Relaxed point defects in BiNa3O4 (P2/c)

Each is one defect in a periodic cell, named by the atoms that it adds and removes. Nearby atoms may have rearranged, and its site needn't be the most stable one. Unless it was free, the lattice is the bulk crystal's, which may come from another functional.

Bi in place of one O atom (Bi13Na36O47, charge +2, atomic moments summing to 0.9 μB), loosely relaxed in r2SCAN:
96
Lattice="-9.7687 0 -5.3042 7.751 6.6746 -5.3275 7.751 -6.6746 -5.3275" pbc="T T T"
Bi 5.254 0.972 -14.671
O 3.476 0.609 -13.265
O 3.32 -2.391 -13.183
O 6.033 -0.824 -13.215
Na 1.343 -2.617 -12.069
Bi 4.295 -0.986 -12.025
Bi 10.12 -0.95 -11.993
Na 1.38 0.82 -11.998
Na 7.227 0.637 -11.947
Na 4.062 2.437 -11.944
Na 1.453 4.023 -11.798
O -0.695 -5.997 -10.769
O 5.197 -2.371 -10.772
O -0.576 4.331 -10.84
O -0.674 -2.355 -10.723
O 10.879 0.643 -10.672
O -0.796 0.675 -10.719
O 5.031 0.671 -10.684
O 2.409 -4.366 -10.564
O 2.564 -0.705 -10.633
O 8.431 -0.747 -10.621
O 8.207 2.216 -10.574
O 2.337 2.32 -10.478
Na 0.376 -4.243 -9.82
Na -2.892 -2.471 -9.632
Na 0.502 -0.772 -9.476
Na 6.203 -4.057 -9.378
Na 3.334 -2.577 -9.37
Na 12.147 -0.913 -9.365
Bi 3.318 0.881 -9.357
Bi -2.505 0.995 -9.436
Na 6.179 2.238 -9.376
Na 9.177 -2.555 -9.342
Na 6.227 -0.934 -9.335
Bi 9.181 0.84 -9.342
Na 0.399 2.685 -9.3
Na -2.49 4.161 -9.331
Na 0.35 5.781 -9.302
Na 3.227 4.098 -9.232
O 10.146 2.225 -8.164
O -1.534 2.254 -8.155
O 4.264 2.297 -8.188
O 4.222 -4.365 -8.144
O -1.591 -0.859 -8.054
O -4.141 0.675 -8.085
O 1.568 -6.003 -7.976
O 4.049 -0.714 -8.018
O 9.922 -0.739 -7.986
O 1.613 0.661 -7.99
O 7.458 0.655 -8.038
O 4.056 5.977 -8.019
O -4.415 -2.456 -7.879
O 7.233 -2.334 -7.839
O 1.392 4.333 -7.83
O 7.264 4.41 -7.836
O 1.221 -2.267 -7.696
Bi -0.841 -2.765 -7.473
Na 5.218 -2.761 -6.793
Na 5.264 -5.83 -6.662
Na 2.368 -4.15 -6.656
Na 8.122 -4.142 -6.721
Bi -3.525 -0.898 -6.67
Bi 8.208 -0.939 -6.698
Na -6.336 0.859 -6.721
Na 5.289 0.9 -6.698
Na -3.462 2.52 -6.676
Na 2.364 2.555 -6.663
Na 8.237 2.572 -6.733
Na 5.319 4.003 -6.682
Bi 2.419 -0.795 -6.622
Na -0.555 0.859 -6.64
Na -0.57 4.02 -6.643
O -1.962 -2.498 -5.692
O 3.351 -2.287 -5.57
O 3.354 4.334 -5.514
O 6.483 -0.583 -5.387
O 6.213 -4.337 -5.29
O -5.229 -0.72 -5.259
O 0.725 -0.596 -5.331
O -2.717 0.684 -5.272
O 3.173 0.747 -5.324
O 6.323 2.401 -5.267
O 6.575 6.055 -5.315
O 0.462 2.347 -5.183
Na -0.037 -2.467 -4.596
Na 4.415 -0.805 -4.075
Na 4.389 -4.322 -3.986
Bi -4.476 0.91 -3.991
Bi 1.435 0.992 -3.976
Na 4.357 2.694 -4.038
Na -1.684 -0.724 -3.823
Na 2.159 -2.519 -3.748
O 2.398 2.385 -2.811
O 2.227 -0.608 -2.71
O -0.278 0.688 -2.692
Bi 0.517 -0.878 -1.339

Bi in place of one O atom (Bi13Na36O47, charge +4, atomic moments summing to 0.8 μB), loosely relaxed in r2SCAN:
96
Lattice="-9.7687 0 -5.3042 7.751 6.6746 -5.3275 7.751 -6.6746 -5.3275" pbc="T T T"
Bi 5.189 0.781 -14.745
O 6.05 -0.684 -13.272
O 3.52 0.633 -13.277
O 3.372 -2.346 -13.154
Na 1.394 -2.655 -12.026
Bi 4.316 -0.951 -11.972
Bi 10.127 -0.953 -11.98
Na 1.428 0.827 -11.985
Na 7.241 0.703 -11.862
Na 4.118 2.493 -11.937
Na 1.433 3.973 -11.893
O -0.584 4.312 -10.864
O 5.266 -2.341 -10.777
O -0.747 -6.056 -10.72
O 10.895 0.627 -10.659
O -0.788 0.697 -10.673
O 5.076 0.678 -10.667
O 2.455 -4.414 -10.577
O 8.453 -0.756 -10.587
O 2.61 -0.694 -10.625
O 8.254 2.202 -10.462
O 2.372 2.306 -10.475
O -0.785 -2.347 -10.364
Na -3.224 -2.479 -9.776
Na 0.484 -4.488 -9.689
Na 0.633 -0.636 -9.523
Na 3.346 -2.588 -9.386
Bi -2.515 1.052 -9.404
Na 6.256 -4.036 -9.339
Na 9.192 -2.554 -9.287
Na 6.28 -0.943 -9.286
Na 12.124 -0.948 -9.346
Bi 9.214 0.812 -9.283
Bi 3.364 0.902 -9.329
Na 0.422 2.682 -9.311
Na -2.48 4.149 -9.329
Na 0.371 5.735 -9.315
Na 6.293 2.214 -9.188
Na 3.25 4.08 -9.242
O 4.267 -4.384 -8.178
O 4.303 2.31 -8.165
O 10.185 2.212 -8.123
O -1.535 2.326 -8.148
O 1.59 -6.009 -8.021
Bi -0.946 -2.61 -7.983
O 4.033 -0.732 -7.998
O -1.67 -0.637 -8.04
O 7.488 0.613 -7.977
O -4.153 0.682 -8.017
O 1.637 0.689 -7.971
O 7.33 4.354 -8.005
O 4.073 5.965 -8.042
O -4.368 -2.327 -7.859
O 9.935 -0.792 -7.866
O 1.407 4.342 -7.834
O 7.256 -2.357 -7.681
O 1.111 -2.238 -7.731
Na 5.122 -2.715 -6.896
Na 5.254 -5.87 -6.696
Na 2.31 -4.161 -6.657
Na 8.177 -4.171 -6.65
Bi -3.486 -0.869 -6.697
Na -6.295 0.829 -6.747
Na 8.241 2.547 -6.733
Na -3.421 2.551 -6.662
Na 2.38 2.566 -6.653
Na 5.34 4.023 -6.704
Bi 8.202 -0.909 -6.593
Bi 2.384 -0.793 -6.607
Na -0.518 0.921 -6.641
Na 5.228 0.908 -6.625
Na -0.512 4.008 -6.609
O -2.159 -2.386 -5.997
O 3.298 -2.309 -5.563
O 3.364 4.332 -5.512
O -2.691 0.593 -5.357
O 6.527 5.928 -5.405
O 6.208 -4.434 -5.268
O -5.119 -0.779 -5.337
O 0.713 -0.569 -5.302
O 6.468 -0.513 -5.345
O 3.165 0.748 -5.313
O 6.302 2.435 -5.25
O 0.474 2.37 -5.141
Na -0.245 -2.474 -4.977
Na 4.311 -4.328 -4.029
Na 4.295 -0.792 -4.002
Bi -4.43 0.875 -3.996
Bi 1.45 1 -3.96
Na 4.339 2.729 -4.04
Na 1.84 -2.596 -3.824
Na -1.621 -0.703 -3.828
O 2.408 2.374 -2.759
O 2.24 -0.643 -2.718
O -0.258 0.68 -2.652
Bi 0.525 -0.951 -1.419

Bi in place of one Na atom (Bi13Na35O48, charge +4), loosely relaxed in r2SCAN:
96
Lattice="-9.7687 0 -5.3042 7.751 6.6746 -5.3275 7.751 -6.6746 -5.3275" pbc="T T T"
Bi 5.265 0.905 -14.626
O 6.044 -0.6 -13.324
O 3.602 0.738 -13.29
O 3.395 -2.289 -13.17
Na 1.384 -2.588 -12.121
Bi 4.321 -0.907 -11.963
Na 1.373 3.979 -11.971
Bi 10.163 -1.01 -11.855
Na 7.19 0.833 -11.874
Na 1.382 0.856 -11.945
Na 4.245 2.58 -11.905
O 5.281 -2.326 -10.809
O -0.575 4.413 -10.805
O 10.875 0.636 -10.665
O 5.069 0.682 -10.654
O -0.442 -2.56 -10.613
O 2.607 -0.677 -10.638
O 8.439 -0.711 -10.599
O -0.768 0.58 -10.643
O 2.185 -4.248 -10.475
O 2.36 2.322 -10.455
O 8.223 2.292 -10.476
O -0.602 -5.678 -10.414
Na 6.237 -4.049 -9.373
Na 3.413 -2.514 -9.35
Bi 0.429 -4.039 -9.307
Na 9.18 -2.597 -9.284
Na -2.564 -2.514 -9.261
Na 6.276 -0.897 -9.301
Na 12.126 -0.867 -9.303
Na 0.424 -0.831 -9.304
Bi -2.497 0.904 -9.281
Bi 3.346 0.907 -9.33
Bi 9.17 0.91 -9.283
Na 6.245 2.623 -9.299
Na 0.423 2.678 -9.307
Na -2.478 4.132 -9.32
Na 3.328 4.131 -9.291
Na 0.425 5.822 -9.307
O 1.455 -5.679 -8.197
O 4.26 -4.341 -8.18
O -1.511 2.321 -8.157
O -1.332 -4.249 -8.138
O 4.273 2.285 -8.119
O 10.153 2.295 -8.132
O 1.289 -2.563 -7.996
O -1.756 -0.678 -7.975
O 4.069 -0.733 -7.993
O 1.618 0.579 -7.968
O 7.469 0.635 -7.964
O -4.221 0.682 -7.958
O 9.938 -0.735 -7.939
O 7.233 4.276 -7.887
O 3.982 6.046 -7.943
O 7.328 -2.373 -7.755
O -4.431 -2.325 -7.802
O 1.425 4.415 -7.808
Na 5.309 -5.794 -6.654
Na 8.233 -4.177 -6.694
Na 5.309 -2.656 -6.654
Bi -3.467 -0.906 -6.651
Bi 2.395 -0.906 -6.65
Bi 8.221 -0.906 -6.655
Na -6.34 0.834 -6.737
Na 5.31 0.832 -6.654
Na -0.532 0.856 -6.668
Na 2.392 2.509 -6.654
Na 8.226 2.508 -6.655
Na -3.396 2.58 -6.707
Na 5.31 3.895 -6.652
Na 2.387 -4.178 -6.614
Na -0.525 3.979 -6.64
Na -0.535 -2.589 -6.489
O 3.292 -2.373 -5.554
O -2.548 -2.29 -5.441
O 0.678 -0.735 -5.368
O 3.386 4.276 -5.422
O 6.637 6.046 -5.367
O 6.548 -0.734 -5.314
O -5.193 -0.602 -5.288
O 3.152 0.636 -5.343
O -2.751 0.737 -5.324
O 0.465 2.295 -5.176
O 6.347 2.285 -5.186
O 6.36 -4.341 -5.126
Na 1.439 -2.597 -4.024
Na -1.508 -0.867 -4.005
Na 4.343 -0.898 -4.008
Bi -4.412 0.91 -3.987
Bi 1.451 0.909 -4.028
Na 4.373 2.623 -4.009
Na 4.38 -4.048 -3.935
O 2.394 2.291 -2.83
O 2.18 -0.71 -2.709
O -0.255 0.636 -2.643
Bi 0.458 -1.01 -1.45

Bi in place of one Na atom (Bi13Na35O48, charge +3, atomic moments summing to 0.9 μB), loosely relaxed in r2SCAN:
96
Lattice="-9.7687 0 -5.3042 7.751 6.6746 -5.3275 7.751 -6.6746 -5.3275" pbc="T T T"
Bi 5.237 0.89 -14.631
O 6.024 -0.621 -13.318
O 3.575 0.718 -13.288
O 3.381 -2.301 -13.173
Na 1.38 -2.585 -12.12
Bi 4.31 -0.916 -11.963
Na 1.376 3.983 -11.969
Bi 10.145 -0.965 -11.904
Na 7.177 0.835 -11.878
Na 1.38 0.856 -11.948
Na 4.26 2.566 -11.913
O 5.273 -2.331 -10.808
O -0.573 4.398 -10.793
O -0.488 -2.476 -10.682
O 5.06 0.675 -10.653
O 10.877 0.652 -10.667
O 2.599 -0.685 -10.635
O 8.431 -0.698 -10.616
O -0.771 0.611 -10.645
O -0.68 -5.786 -10.481
O 2.272 -4.288 -10.491
O 2.369 2.315 -10.459
O 8.223 2.303 -10.477
Na 6.251 -4.039 -9.366
Bi 0.427 -4.024 -9.306
Na 9.178 -2.581 -9.308
Na -2.568 -2.522 -9.273
Na 3.42 -2.522 -9.338
Na 6.274 -0.889 -9.301
Na 12.104 -0.871 -9.318
Na 0.424 -0.81 -9.305
Bi -2.499 0.899 -9.297
Bi 3.348 0.9 -9.314
Bi 9.17 0.911 -9.292
Na 6.257 2.629 -9.283
Na 0.424 2.668 -9.306
Na -2.483 4.124 -9.316
Na 3.332 4.124 -9.295
Na 0.425 5.812 -9.306
O 4.283 -4.348 -8.172
O -1.52 2.314 -8.152
O 1.529 -5.78 -8.134
O -1.417 -4.289 -8.123
O 4.285 2.292 -8.122
O 10.15 2.3 -8.131
O -1.748 -0.685 -7.977
O 4.078 -0.726 -7.994
O 9.938 -0.72 -7.959
O 1.621 0.609 -7.967
O 7.478 0.635 -7.96
O -4.211 0.674 -7.959
O 4.028 6.02 -7.953
O 1.34 -2.476 -7.926
O 7.255 4.307 -7.856
O 7.307 -2.36 -7.785
O -4.423 -2.332 -7.803
O 1.422 4.399 -7.819
Na 5.31 -5.803 -6.654
Na 8.209 -4.166 -6.701
Na 5.309 -2.657 -6.654
Bi -3.459 -0.915 -6.65
Bi 2.386 -0.931 -6.665
Na -6.326 0.836 -6.733
Na 5.31 0.826 -6.654
Na -0.531 0.856 -6.663
Na 2.393 2.519 -6.656
Na 8.224 2.52 -6.652
Na -3.411 2.566 -6.698
Na 5.31 3.925 -6.653
Na 2.409 -4.167 -6.607
Bi 8.231 -0.933 -6.638
Na -0.527 3.983 -6.643
Na -0.531 -2.586 -6.492
O 3.312 -2.363 -5.525
O 3.363 4.306 -5.453
O -2.533 -2.301 -5.439
O 6.59 6.021 -5.356
O 0.678 -0.722 -5.348
O 6.539 -0.726 -5.313
O -5.173 -0.621 -5.294
O 3.144 0.635 -5.347
O -2.724 0.718 -5.325
O 0.468 2.301 -5.177
O 6.333 2.293 -5.185
O 6.337 -4.347 -5.134
Na 1.441 -2.581 -3.999
Na -1.486 -0.871 -3.99
Na 4.345 -0.891 -4.008
Bi -4.385 0.891 -3.98
Bi 1.451 0.91 -4.022
Na 4.361 2.628 -4.025
Na 4.369 -4.039 -3.941
O 2.394 2.302 -2.829
O 2.187 -0.697 -2.692
O -0.257 0.653 -2.641
Bi 0.474 -0.967 -1.402

Bi in place of one Na atom (Bi27Na77O104, charge +2), relaxed in r2SCAN:
208
Lattice="-5.8399 -13.3493 0.0078 13.5909 0 -5.3353 7.8575 -6.6746 10.624" pbc="T T T"
Bi 7.219 -12.455 -3.99
Bi 10.195 -10.619 -3.999
Na 7.172 -9.189 -3.963
Na 10.198 -7.432 -4.007
Na 10.183 -3.974 -4.012
Na 13.106 -2.54 -3.997
Na 10.161 -0.859 -3.988
O 2.393 -11.019 -2.822
O 8.256 -10.998 -2.813
O 14.063 -4.351 -2.833
O 8.243 -4.345 -2.826
O 8.014 -13.987 -2.677
O 8.023 -7.352 -2.673
O 5.562 -5.99 -2.655
O 11.399 -6.02 -2.666
O 8.035 -0.671 -2.683
O 5.554 -12.646 -2.647
O 11.13 -9.078 -2.601
O 5.353 -8.988 -2.497
O 11.199 -2.305 -2.52
Na 0.504 -10.782 -1.367
Na 15.082 -5.801 -1.352
Bi 6.334 -0.912 -1.363
Bi 6.302 -14.261 -1.315
Na 3.396 -12.472 -1.333
Na 6.288 -10.779 -1.298
Na 12.196 -10.815 -1.307
Na 3.395 -9.325 -1.332
Bi 0.488 -7.582 -1.349
Bi 6.305 -7.578 -1.318
Bi 12.158 -7.567 -1.349
Na 3.398 -5.8 -1.337
Na 9.214 -5.8 -1.321
Na 6.308 -4.115 -1.325
Na 12.15 -4.12 -1.344
Na 3.4 -2.665 -1.347
Na 9.237 -2.654 -1.335
Na 15.076 -2.672 -1.331
Na 9.161 -12.495 -1.248
Na 9.251 -9.228 -1.174
O 7.28 -15.667 -0.166
O 1.44 -8.987 -0.166
O 13.093 -9.004 -0.214
O 7.272 -2.302 -0.161
O 7.258 -8.982 -0.138
O 1.444 -2.282 -0.15
O -1.219 -13.983 0.009
O 4.601 -14.02 0.007
O 10.438 -14.007 -0.009
O 7.063 -12.665 -0.02
O 12.899 -12.661 -0.041
O 1.242 -12.645 -0.02
O 10.447 -7.374 -0.043
O -1.228 -7.349 0.007
O 4.599 -7.334 0.007
O 1.232 -5.986 -0.013
O 7.063 -5.981 -0.014
O 12.905 -6 -0.031
O -4.583 -12.564 0.083
O -1.459 -10.995 0.149
O 10.243 -11.008 0.137
O 10.242 -4.354 0.138
O 16.081 -4.338 0.13
O 4.402 -11.019 0.153
O -1.448 -4.341 0.161
O 4.393 -4.33 0.153
Na 5.361 -15.895 1.329
Na 11.194 -15.892 1.318
Na -3.395 -14.203 1.332
Na 2.47 -14.214 1.314
Na 8.265 -14.209 1.338
Bi -0.421 -12.454 1.323
Bi 5.355 -12.419 1.336
Bi 11.194 -12.412 1.329
Na 2.469 -10.664 1.333
Na 14.139 -10.679 1.34
Na -0.377 -9.189 1.308
Na 5.352 -9.204 1.338
Na 11.202 -9.211 1.333
Na 2.467 -7.521 1.312
Na 14.124 -7.53 1.307
Bi -0.471 -5.749 1.311
Bi 5.351 -5.738 1.33
Bi 11.204 -5.75 1.319
Bi 17.039 -5.748 1.304
Na 2.437 -4.012 1.33
Na 8.281 -4.003 1.324
Na 14.126 -4.01 1.312
Na 5.358 -2.534 1.321
Na 8.284 -10.67 1.357
Na 8.241 -7.513 1.359
O 12.167 -17.69 2.483
O 0.477 -11.013 2.48
O 6.318 -11.015 2.503
O 12.17 -11.008 2.483
O 6.316 -4.329 2.498
O 12.163 -4.341 2.481
O 6.11 -14.018 2.641
O 11.957 -14.011 2.624
O 9.491 -12.655 2.649
O -2.21 -12.561 2.584
O 0.256 -7.362 2.647
O 6.109 -7.333 2.645
O 11.952 -7.346 2.62
O 17.799 -7.344 2.625
O 9.495 -5.99 2.648
O 15.334 -5.988 2.642
O 0.253 -14.013 2.67
O 3.643 -12.664 2.669
O 15.336 -12.677 2.651
O 3.645 -5.979 2.664
O 3.438 -15.668 2.812
O 9.291 -15.659 2.798
O 3.443 -8.986 2.808
O 9.281 -8.986 2.802
O 15.124 -8.993 2.791
O 3.436 -2.277 2.808
Na 13.149 -16 3.941
Na 10.249 -17.467 3.963
Na 1.483 -16.013 3.989
Na 7.327 -15.996 3.965
Bi -1.444 -14.258 4.02
Bi 4.402 -14.262 3.981
Bi 10.249 -14.255 3.975
Bi 16.086 -14.245 3.97
Na 1.5 -12.473 3.991
Na 7.326 -12.476 3.977
Na 13.158 -12.476 3.976
Na 4.405 -10.792 3.994
Na 10.239 -10.789 3.98
Na 16.086 -10.794 3.965
Na 1.513 -9.322 4.005
Na 7.321 -9.328 3.991
Na 13.169 -9.318 3.973
Bi 4.404 -7.581 3.984
Bi 10.248 -7.585 3.974
Bi 16.09 -7.583 3.959
Na 7.319 -5.801 3.975
Na 13.175 -5.8 3.957
Na 18.994 -5.797 3.961
Na 4.403 -4.121 3.986
Na 10.245 -4.117 3.967
O 11.217 -15.662 5.141
O 11.21 -8.989 5.143
O 17.049 -8.993 5.134
O 17.117 -15.755 5.221
O -0.479 -15.666 5.17
O 5.365 -15.666 5.154
O 5.362 -8.987 5.158
O 2.695 -14.022 5.336
O 8.542 -14.014 5.309
O 14.397 -14.043 5.309
O 5.155 -12.67 5.311
O 11.005 -12.659 5.289
O 16.845 -12.697 5.287
O 2.692 -7.343 5.32
O 8.543 -7.337 5.32
O 14.383 -7.345 5.304
O 20.239 -7.339 5.282
O 5.158 -5.985 5.305
O 11.006 -5.984 5.291
O 16.85 -5.989 5.282
O 8.336 -17.691 5.45
O 14.181 -17.686 5.478
O 2.482 -11.017 5.476
O 8.33 -11.014 5.459
O 14.182 -11.034 5.452
O 8.325 -4.338 5.464
Bi 9.3 -19.096 6.618
Na 0.51 -17.377 6.611
Na 6.373 -17.359 6.598
Na 12.186 -17.342 6.618
Na 3.451 -15.889 6.621
Na 9.299 -15.887 6.615
Na 6.407 -14.201 6.602
Na 12.189 -14.203 6.645
Bi 3.447 -12.427 6.638
Bi 9.296 -12.417 6.627
Bi 15.124 -12.427 6.646
Na 6.371 -10.678 6.632
Na 12.213 -10.691 6.625
Na 3.453 -9.21 6.643
Na 9.294 -9.215 6.626
Na 15.139 -9.219 6.613
Na 6.367 -7.527 6.639
Na 12.231 -7.538 6.605
Bi 9.302 -5.742 6.619
Na 0.529 -14.206 6.653
O 4.415 -17.686 7.815
O 4.408 -11.032 7.817
O 10.252 -11.011 7.807
O 10.051 -14.013 7.948
O 7.589 -19.339 7.974
O 4.205 -14.052 8
O 7.586 -12.662 7.972
O 10.057 -7.335 7.959
O 7.599 -5.986 7.993
O 7.395 -15.663 8.097
O 7.382 -8.991 8.12
O 13.215 -8.993 8.11
O 1.563 -15.68 8.166
Na 5.401 -15.914 9.127
Na 5.493 -19.164 9.205
Na 2.464 -17.486 9.261
Na 5.438 -12.472 9.278
Na 8.337 -10.792 9.286
Na 5.409 -9.323 9.283
Bi 8.347 -7.584 9.269

One interstitial Na atom (Bi26Na79O104, charge +1), relaxed in r2SCAN:
209
Lattice="-5.8399 -13.3493 0.0078 13.5909 0 -5.3353 7.8575 -6.6746 10.624" pbc="T T T"
Bi 7.252 -12.445 -3.99
Na 7.284 -9.224 -3.995
Na 10.168 -7.547 -3.98
Na 10.198 -4.004 -4.009
Na 13.11 -2.547 -3.996
Na 10.189 -0.866 -3.997
Na 10.385 -10.796 -3.425
O 2.393 -11.02 -2.816
O 8.24 -11.041 -2.83
O 8.244 -4.346 -2.827
O 14.074 -4.349 -2.832
O 8.019 -14.029 -2.678
O 5.558 -12.671 -2.651
O 8.031 -7.349 -2.681
O 5.569 -5.991 -2.659
O 11.409 -6.002 -2.667
O 8.055 -0.681 -2.686
O 5.364 -8.996 -2.513
O 11.215 -8.989 -2.479
O 5.372 -2.325 -2.508
O 11.199 -2.326 -2.52
Bi 6.31 -14.273 -1.331
Na 3.407 -12.478 -1.341
Na 9.172 -12.52 -1.276
Na 0.465 -10.79 -1.339
Na 6.32 -10.793 -1.336
Na 12.25 -10.8 -1.276
Na 3.403 -9.329 -1.332
Bi 0.514 -7.57 -1.34
Bi 6.318 -7.588 -1.338
Bi 12.184 -7.571 -1.331
Na 3.41 -5.808 -1.341
Na 9.241 -5.804 -1.337
Na 6.334 -4.136 -1.333
Na 12.157 -4.124 -1.345
Na 3.409 -2.696 -1.327
Na 9.258 -2.678 -1.337
Na 15.071 -2.666 -1.348
Bi 6.374 -0.946 -1.342
Na 9.258 -9.243 -1.24
O 7.278 -15.673 -0.162
O 1.434 -8.998 -0.163
O 7.275 -8.992 -0.158
O 13.144 -8.98 -0.162
O 1.439 -2.329 -0.162
O 7.311 -2.344 -0.155
O -1.191 -14.059 0.009
O 4.607 -14.026 0.005
O 10.448 -14.029 -0.002
O -4.647 -12.693 -0.013
O 1.241 -12.675 -0.017
O 7.07 -12.673 -0.02
O 12.911 -12.68 -0.028
O 4.611 -7.351 -0.003
O -1.229 -7.341 -0.018
O 10.464 -7.348 -0.004
O 1.238 -5.989 -0.006
O 7.076 -5.998 -0.018
O 12.921 -5.978 -0.016
O 4.405 -11.022 0.145
O 10.252 -11.02 0.117
O 4.409 -4.351 0.148
O 10.246 -4.35 0.145
O 16.086 -4.344 0.132
O -1.494 -11.081 0.185
O -1.434 -4.343 0.158
Na 5.364 -15.895 1.327
Na 11.196 -15.894 1.313
Na -3.399 -14.225 1.327
Na 2.461 -14.223 1.33
Na 8.272 -14.213 1.329
Bi -0.453 -12.471 1.332
Bi 5.361 -12.429 1.32
Bi 11.201 -12.427 1.31
Na 2.449 -10.683 1.319
Na 8.284 -10.687 1.313
Na 14.139 -10.673 1.326
Na -0.479 -9.22 1.312
Na 5.367 -9.219 1.317
Na 11.214 -9.215 1.321
Na 2.448 -7.54 1.323
Na 8.274 -7.531 1.334
Na 14.135 -7.523 1.315
Bi -0.477 -5.752 1.328
Bi 5.366 -5.759 1.322
Bi 17.044 -5.753 1.301
Bi 11.207 -5.749 1.323
Na 2.442 -4.027 1.326
Na 8.288 -4.028 1.331
Na 14.124 -4.01 1.304
Na 5.371 -2.562 1.326
O 12.172 -17.697 2.486
O 0.477 -11.032 2.483
O 6.326 -11.021 2.487
O 12.164 -11.019 2.475
O 6.325 -4.353 2.499
O 12.167 -4.341 2.493
O 6.118 -14.024 2.644
O 11.952 -14.02 2.635
O 9.492 -12.659 2.643
O 15.324 -12.633 2.624
O 0.278 -7.352 2.639
O 6.119 -7.352 2.64
O 17.795 -7.352 2.62
O 11.962 -7.344 2.639
O 15.34 -5.988 2.647
O 0.283 -14.046 2.661
O -2.167 -12.682 2.679
O 3.654 -12.672 2.659
O 3.654 -5.996 2.655
O 9.498 -5.99 2.662
O 3.453 -15.677 2.819
O 9.288 -15.668 2.798
O 3.45 -8.996 2.8
O 9.292 -8.998 2.792
O 15.126 -8.993 2.788
O 3.442 -2.323 2.807
Na 13.107 -15.946 3.934
Bi 16.043 -14.22 3.942
Na 10.248 -17.472 3.969
Na 1.489 -16.007 3.98
Na 7.327 -16.006 3.967
Bi -1.438 -14.278 3.998
Bi 4.412 -14.264 3.982
Bi 10.241 -14.256 3.968
Na 1.499 -12.491 3.975
Na 7.333 -12.471 3.963
Na 13.153 -12.468 3.973
Na 4.413 -10.794 3.966
Na 10.248 -10.796 3.969
Na 16.084 -10.788 3.96
Na 1.502 -9.327 3.984
Na 7.329 -9.334 3.967
Na 13.173 -9.33 3.957
Bi 4.409 -7.59 3.975
Bi 10.25 -7.593 3.968
Bi 16.087 -7.589 3.959
Na 1.496 -5.805 3.979
Na 7.331 -5.813 3.977
Na 13.177 -5.799 3.963
Na 18.952 -5.834 3.985
Na 4.393 -4.13 3.967
Na 10.254 -4.125 3.983
O 11.195 -15.662 5.147
O 17.027 -15.653 5.074
O 5.367 -8.998 5.145
O 11.214 -9.002 5.135
O 17.048 -8.994 5.134
O -0.472 -15.681 5.161
O 5.369 -15.666 5.167
O 2.704 -14.017 5.323
O 8.539 -14.011 5.307
O 14.368 -14.019 5.303
O 5.164 -12.66 5.294
O 11.004 -12.663 5.285
O 16.833 -12.671 5.277
O 8.538 -7.359 5.304
O 20.207 -7.36 5.295
O 2.703 -7.345 5.314
O 14.386 -7.347 5.305
O 5.162 -5.988 5.298
O 10.999 -5.998 5.314
O 16.847 -5.994 5.28
O 2.488 -11.01 5.449
O 14.175 -11.02 5.45
O 8.328 -17.696 5.466
O 14.141 -17.708 5.466
O 8.335 -11.017 5.451
O 8.335 -4.349 5.486
Na 0.469 -17.36 6.547
Bi 9.306 -19.1 6.626
Na 6.361 -17.328 6.637
Na 12.205 -17.341 6.634
Na 3.442 -15.888 6.649
Na 9.299 -15.89 6.62
Na 0.526 -14.183 6.621
Na 6.437 -14.179 6.566
Na 12.211 -14.209 6.632
Bi 3.454 -12.408 6.622
Bi 9.301 -12.417 6.625
Bi 15.131 -12.421 6.63
Na 6.371 -10.683 6.622
Na 12.217 -10.695 6.626
Na 3.451 -9.207 6.634
Na 9.293 -9.228 6.627
Na 15.146 -9.224 6.616
Na 12.276 -7.569 6.564
Na 6.359 -7.548 6.627
Bi 9.283 -5.78 6.632
O 4.408 -11.007 7.8
O 10.26 -11.019 7.805
O 4.402 -17.735 7.86
O 10.063 -14.017 7.944
O 10.028 -7.376 7.944
O 7.615 -19.369 7.968
O 4.188 -13.998 7.961
O 7.595 -12.661 7.968
O 7.564 -6.03 7.958
O 1.486 -15.618 8.097
O 7.398 -15.643 8.1
O 7.364 -9.02 8.109
Na 5.653 -19.39 9.082
Na 2.09 -17.472 9.159
Na 5.451 -15.499 9.188
Na 5.412 -12.428 9.288
Na 8.336 -10.806 9.291
Na 5.406 -9.325 9.289
Bi 8.317 -7.62 9.285
Na 4.332 -17.589 10.063
